Relaxed structures: KCN

In KCN, one N atom in 8 was replaced by O, P or S. All runs used one cell of 24 atoms, in which the atoms and the lattice relaxed.

KCN (Pmmn), relaxed in r2SCAN+D4:
{"group": "Pmmn", "origin": 2, "cell": {"a": 4.181, "b": 6.075, "c": 5.309}, "sites": [["C", "2b", 0.25, 0.75, 0.6377], ["K", "2a", 0.25, 0.25, 0.7784], ["N", "2b", 0.25, 0.75, 0.858]]}

O substituting for N in KCN (Pmmn), 1 in 8, spin-polarized, relaxed in HSE06:
24
Lattice="8.4343 0 0 -4.2172 -6.1603 -5.3072 4.2172 6.1603 -5.3072" pbc="T T T"
O 2.109 0 -9.962
N 6.326 0 -9.895
C 2.109 0 -8.755
C 6.326 0 -8.729
C -0.031 -3.09 -7.18
C 4.248 -3.09 -7.18
C 4.248 3.09 -7.18
C 8.403 3.09 -7.18
K 0.026 0 -6.525
K 4.191 0 -6.525
N -0.01 -3.128 -6.015
N 4.227 -3.128 -6.015
N 4.227 3.128 -6.015
N 8.424 3.128 -6.015
N 2.109 0 -4.568
N 6.326 0 -4.602
K -2.109 -3.143 -4.069
K 2.109 -3.079 -4.102
K 2.109 3.079 -4.102
K 6.326 3.143 -4.069
C 2.109 0 -3.403
C 6.326 0 -3.437
K 4.235 0 -1.232
K 8.416 0 -1.232

O substituting for N in KCN (Pmmn), 1 in 8, spin-polarized, relaxed in PBEsol:
24
Lattice="8.264 0 0 -4.132 -6.0447 -5.2749 4.132 6.0447 -5.2749" pbc="T T T"
O 2.066 0 -9.886
N 6.198 0 -9.842
C 2.066 0 -8.676
C 6.198 0 -8.666
C -0.011 -3.026 -7.15
C 4.143 -3.026 -7.15
C 4.143 3.026 -7.15
C 8.253 3.026 -7.15
K 0.029 0 -6.496
K 4.103 0 -6.496
N -0.014 -3.073 -5.975
N 4.146 -3.073 -5.975
N 4.146 3.073 -5.975
N 8.25 3.073 -5.975
N 6.198 0 -4.585
N 2.066 0 -4.539
K 2.066 -3.021 -4.064
K 2.066 3.021 -4.064
K -2.066 -3.07 -4.04
K 6.198 3.07 -4.04
C 2.066 0 -3.364
C 6.198 0 -3.409
K 4.158 0 -1.241
K 8.237 0 -1.241

O substituting for N in KCN (Pmmn), 1 in 8, spin-polarized, relaxed in r2SCAN:
24
Lattice="8.353 0 0 -4.1765 -6.0608 -5.3007 4.1765 6.0608 -5.3007" pbc="T T T"
O 2.088 0 -9.941
N 6.265 0 -9.875
C 2.088 0 -8.728
C 6.265 0 -8.705
C -0.024 -3.037 -7.186
C 4.201 -3.037 -7.186
C 4.201 3.037 -7.186
C 8.329 3.037 -7.186
K 0.027 0 -6.508
K 4.149 0 -6.508
N -0.012 -3.07 -6.017
N 4.189 -3.07 -6.017
N 4.189 3.07 -6.017
N 8.341 3.07 -6.017
N 2.088 0 -4.552
N 6.265 0 -4.588
K -2.088 -3.082 -4.076
K 2.088 -3.027 -4.106
K 2.088 3.027 -4.106
K 6.265 3.082 -4.076
C 2.088 0 -3.383
C 6.265 0 -3.419
K 4.188 0 -1.216
K 8.341 0 -1.216

O substituting for N in KCN (Pmmn), 1 in 8, spin-polarized, relaxed in r2SCAN+D4:
24
Lattice="8.3105 0 0 -4.1553 -6.0441 -5.3055 4.1553 6.0441 -5.3055" pbc="T T T"
O 2.078 0 -9.94
N 6.233 0 -9.87
C 2.078 0 -8.727
C 6.233 0 -8.7
C -0.03 -3.025 -7.206
C 4.185 -3.025 -7.206
C 4.185 3.025 -7.206
C 8.28 3.025 -7.206
K 0.026 0 -6.503
K 4.129 0 -6.503
N -0.014 -3.066 -6.038
N 4.169 -3.066 -6.038
N 4.169 3.066 -6.038
N 8.296 3.066 -6.038
N 6.233 0 -4.576
N 2.078 0 -4.543
K -2.078 -3.084 -4.087
K 2.078 -3.016 -4.123
K 2.078 3.016 -4.123
K 6.233 3.084 -4.087
C 2.078 0 -3.374
C 6.233 0 -3.407
K 4.165 0 -1.204
K 8.301 0 -1.204

P substituting for N in KCN (Pmmn), 1 in 8, relaxed in HSE06:
24
Lattice="8.6397 0 0 -4.3198 -6.2889 -5.3928 4.3198 6.2889 -5.3928" pbc="T T T"
N 6.48 0 -10.175
P 2.16 0 -10.092
C 6.48 0 -9.008
C 2.16 0 -8.516
C 0.009 -3.232 -7.243
C 4.311 -3.232 -7.243
C 4.311 3.232 -7.243
C 8.649 3.232 -7.243
K 0.018 0 -6.612
K 4.302 0 -6.612
N -0.017 -3.09 -6.086
N 4.337 -3.09 -6.086
N 4.337 3.09 -6.086
N 8.622 3.09 -6.086
N 6.48 0 -4.791
N 2.16 0 -4.585
K 2.16 -3.13 -4.147
K 6.48 -3.035 -4.105
K 6.48 3.035 -4.105
K 2.16 3.13 -4.147
C 6.48 0 -3.627
C 2.16 0 -3.42
K 4.509 0 -1.477
K 8.45 0 -1.477

P substituting for N in KCN (Pmmn), 1 in 8, relaxed in PBEsol:
24
Lattice="8.4712 0 0 -4.2356 -6.17 -5.3536 4.2356 6.17 -5.3536" pbc="T T T"
P 2.118 0 -10.056
N 6.353 0 -10.109
C 6.353 0 -8.932
C 2.118 0 -8.469
C 0.003 -3.171 -7.19
C 4.233 -3.171 -7.19
C 4.233 3.171 -7.19
C 8.474 3.171 -7.19
K 0.013 0 -6.587
K 4.222 0 -6.587
N -0.022 -3.043 -6.02
N 4.258 -3.043 -6.02
N 4.258 3.043 -6.02
N 8.449 3.043 -6.02
N 6.353 0 -4.78
N 2.118 0 -4.578
K 2.118 -3.075 -4.094
K 2.118 3.075 -4.094
K 6.353 -2.984 -4.045
K 6.353 2.984 -4.045
C 6.353 0 -3.607
C 2.118 0 -3.402
K 4.421 0 -1.484
K 8.285 0 -1.484

P substituting for N in KCN (Pmmn), 1 in 8, relaxed in r2SCAN:
24
Lattice="8.5554 0 0 -4.2777 -6.1884 -5.3914 4.2777 6.1884 -5.3914" pbc="T T T"
N 6.417 0 -10.16
P 2.139 0 -10.092
C 6.417 0 -8.99
C 2.139 0 -8.511
C 0.003 -3.169 -7.249
C 4.275 -3.169 -7.249
C 4.275 3.169 -7.249
C 8.558 3.169 -7.249
K 0.01 0 -6.611
K 4.268 0 -6.611
N -0.02 -3.052 -6.085
N 4.298 -3.052 -6.085
N 4.298 3.052 -6.085
N 8.535 3.052 -6.085
N 6.417 0 -4.788
N 2.139 0 -4.596
K 2.139 -3.086 -4.149
K 6.417 -2.983 -4.101
K 6.417 2.983 -4.101
K 2.139 3.086 -4.149
C 6.417 0 -3.621
C 2.139 0 -3.426
K 4.463 0 -1.468
K 8.37 0 -1.468

P substituting for N in KCN (Pmmn), 1 in 8, relaxed in r2SCAN+D4:
24
Lattice="8.5049 0 0 -4.2525 -6.1715 -5.3915 4.2525 6.1715 -5.3915" pbc="T T T"
P 2.126 0 -10.083
N 6.379 0 -10.147
C 6.379 0 -8.977
C 2.126 0 -8.503
C 0.001 -3.162 -7.257
C 4.252 -3.162 -7.257
C 4.252 3.162 -7.257
C 8.506 3.162 -7.257
K 0.009 0 -6.603
K 4.243 0 -6.603
N -0.02 -3.048 -6.094
N 4.273 -3.048 -6.094
N 4.273 3.048 -6.094
N 8.485 3.048 -6.094
N 6.379 0 -4.78
N 2.126 0 -4.588
K 2.126 -3.085 -4.16
K 2.126 3.085 -4.16
K 6.379 -2.972 -4.11
K 6.379 2.972 -4.11
C 6.379 0 -3.613
C 2.126 0 -3.419
K 4.439 0 -1.458
K 8.318 0 -1.458

S substituting for N in KCN (Pmmn), 1 in 8, spin-polarized, relaxed in HSE06:
24
Lattice="8.611 0 0 -4.3055 -6.2224 -5.3808 4.3055 6.2224 -5.3808" pbc="T T T"
S 2.153 0 -10.127
N 6.458 0 -10.094
C 6.458 0 -8.927
C 2.153 0 -8.528
C 0.016 -3.158 -7.263
C 4.29 -3.158 -7.263
C 4.29 3.158 -7.263
C 8.627 3.158 -7.263
K 0.025 0 -6.554
K 4.28 0 -6.554
N 0.016 -3.065 -6.1
N 4.289 -3.065 -6.1
N 4.289 3.065 -6.1
N 8.627 3.065 -6.1
N 6.458 0 -4.749
N 2.153 0 -4.551
K 2.153 -3.1 -4.136
K 6.458 -3.098 -4.136
K 2.153 3.1 -4.136
K 6.458 3.098 -4.136
C 6.458 0 -3.585
C 2.153 0 -3.385
K 4.484 0 -1.427
K 8.433 0 -1.427

S substituting for N in KCN (Pmmn), 1 in 8, spin-polarized, relaxed in PBEsol:
24
Lattice="8.4427 0 0 -4.2213 -6.1047 -5.3364 4.2213 6.1047 -5.3364" pbc="T T T"
S 2.111 0 -10.08
N 6.332 0 -10.028
C 6.332 0 -8.852
C 2.111 0 -8.475
C 0.017 -3.099 -7.196
C 4.205 -3.099 -7.196
C 4.205 3.099 -7.196
C 8.459 3.099 -7.196
K 0.027 0 -6.531
K 4.195 0 -6.531
N 0.012 -3.021 -6.022
N 4.209 -3.021 -6.022
N 4.209 3.021 -6.022
N 8.455 3.021 -6.022
N 6.332 0 -4.741
N 2.111 0 -4.536
K 2.111 -3.043 -4.075
K 6.332 -3.044 -4.07
K 2.111 3.043 -4.075
K 6.332 3.044 -4.07
C 6.332 0 -3.568
C 2.111 0 -3.36
K 4.398 0 -1.439
K 8.266 0 -1.439

S substituting for N in KCN (Pmmn), 1 in 8, spin-polarized, relaxed in r2SCAN:
24
Lattice="8.5262 0 0 -4.2631 -6.1257 -5.3727 4.2631 6.1257 -5.3727" pbc="T T T"
S 2.132 0 -10.123
N 6.395 0 -10.071
C 6.395 0 -8.901
C 2.132 0 -8.519
C 0.011 -3.103 -7.254
C 4.252 -3.103 -7.254
C 4.252 3.103 -7.254
C 8.538 3.103 -7.254
K 0.023 0 -6.552
K 4.24 0 -6.552
N 0.014 -3.028 -6.087
N 4.249 -3.028 -6.087
N 4.249 3.028 -6.087
N 8.54 3.028 -6.087
N 6.395 0 -4.747
N 2.132 0 -4.555
K 2.132 -3.056 -4.129
K 6.395 -3.042 -4.123
K 6.395 3.042 -4.123
K 2.132 3.056 -4.129
C 6.395 0 -3.58
C 2.132 0 -3.386
K 4.437 0 -1.42
K 8.353 0 -1.42

S substituting for N in KCN (Pmmn), 1 in 8, spin-polarized, relaxed in r2SCAN+D4:
24
Lattice="8.4823 0 0 -4.2411 -6.1186 -5.3755 4.2411 6.1186 -5.3755" pbc="T T T"
S 2.121 0 -10.114
N 6.362 0 -10.063
C 6.362 0 -8.893
C 2.121 0 -8.51
C 0.008 -3.103 -7.268
C 4.233 -3.103 -7.268
C 4.233 3.103 -7.268
C 8.491 3.103 -7.268
K 0.022 0 -6.544
K 4.219 0 -6.544
N 0.014 -3.027 -6.101
N 4.227 -3.027 -6.101
N 4.227 3.027 -6.101
N 8.497 3.027 -6.101
N 6.362 0 -4.736
N 2.121 0 -4.546
K 2.121 -3.057 -4.147
K 6.362 -3.028 -4.14
K 6.362 3.028 -4.14
K 2.121 3.057 -4.147
C 6.362 0 -3.569
C 2.121 0 -3.377
K 4.416 0 -1.406
K 8.308 0 -1.406
